Relaxed surfaces of PtTa2S6 (P-3m1)

Miller indices refer to the conventional cell with roughly a = 3.4 Å, c = 18.5 Å. A slab's termination, or an adsorbate's site, needn't be the most stable one. Unless it was free, the lattice is the bulk crystal's, which may come from another functional.

A (0001) slab (1 Pt, 6 S and 2 Ta atoms), relaxed in RPBE:
9
Lattice="3.3988 0 0 -1.6994 2.9435 0 0 0 30.31" pbc="T T F"
S 0 1.962 5.728
Ta 0 0 7.285
S 0 1.962 8.841
S 1.699 0.981 13.809
Pt 0 0 15.155
S 0 1.962 16.501
S 1.699 0.981 21.469
Ta 0 0 23.025
S 1.699 0.981 24.582

A (0001) slab with C added as an adsorbate (1 C, 3 Pt, 18 S and 6 Ta atoms), relaxed in RPBE with the first 18 atoms held:
28
Lattice="0 5.8869 0 -5.0982 2.9435 0 0 0 30.31" pbc="T T F"
S -3.399 1.962 4.478
S 0 1.962 4.478
S -1.699 4.906 4.478
Ta 0 0 6.035
Ta -1.699 2.943 6.035
Ta -3.399 5.887 6.035
S -3.399 1.962 7.591
S 0 1.962 7.591
S -1.699 4.906 7.591
S -1.699 0.981 12.559
S -3.399 3.925 12.559
S 0 3.925 12.559
Pt 0 0 13.905
Pt -1.699 2.943 13.905
Pt -3.399 5.887 13.905
S -3.399 1.962 15.251
S 0 1.962 15.251
S -1.699 4.906 15.251
S -1.754 1.013 20.154
S 0 3.861 20.154
S -3.344 3.956 20.154
Ta 0 0 21.569
Ta -1.699 2.943 21.77
Ta -3.399 5.887 21.77
S -1.62 0.935 23.383
S -3.478 3.879 23.383
S 0 4.017 23.383
C 0 0 23.731

A (0001) slab with CH3 added as an adsorbate (1 C, 3 H, 3 Pt, 18 S and 6 Ta atoms), relaxed in RPBE with the first 18 atoms held:
31
Lattice="0 5.8869 0 -5.0982 2.9435 0 0 0 30.31" pbc="T T F"
S -3.399 1.962 4.478
S 0 1.962 4.478
S -1.699 4.906 4.478
Ta 0 0 6.035
Ta -1.699 2.943 6.035
Ta -3.399 5.887 6.035
S -3.399 1.962 7.591
S 0 1.962 7.591
S -1.699 4.906 7.591
S -1.699 0.981 12.559
S -3.399 3.925 12.559
S 0 3.925 12.559
Pt 0 0 13.905
Pt -1.699 2.943 13.905
Pt -3.399 5.887 13.905
S -3.399 1.962 15.251
S 0 1.962 15.251
S -1.699 4.906 15.251
S -3.875 4.187 20.101
S -2.175 7.13 20.1
S -0.475 4.187 20.238
Ta -0.477 0.342 21.665
Ta -2.244 3.166 21.665
Ta -3.806 6.11 21.666
S -0.477 4.187 23.138
S -3.874 4.186 23.253
S -2.175 7.131 23.255
C -0.475 4.187 24.961
H -0.467 3.145 25.296
H -1.381 4.702 25.297
H -4.674 7.658 25.295

A (0001) slab (3 Pt, 18 S and 6 Ta atoms), relaxed in RPBE with the first 18 atoms held:
27
Lattice="0 5.8869 0 -5.0982 2.9435 0 0 0 30.31" pbc="T T F"
S -3.399 1.962 4.478
S 0 1.962 4.478
S -1.699 4.906 4.478
Ta 0 0 6.035
Ta -1.699 2.943 6.035
Ta -3.399 5.887 6.035
S -3.399 1.962 7.591
S 0 1.962 7.591
S -1.699 4.906 7.591
S -1.699 0.981 12.559
S -3.399 3.925 12.559
S 0 3.925 12.559
Pt 0 0 13.905
Pt -1.699 2.943 13.905
Pt -3.399 5.887 13.905
S -3.399 1.962 15.251
S 0 1.962 15.251
S -1.699 4.906 15.251
S -3.875 4.187 20.126
S -0.476 4.187 20.126
S -2.175 7.13 20.126
Ta -2.175 3.206 21.681
Ta -3.875 6.149 21.681
Ta -0.476 6.149 21.681
S -3.875 4.187 23.237
S -0.476 4.187 23.237
S -2.175 7.13 23.237
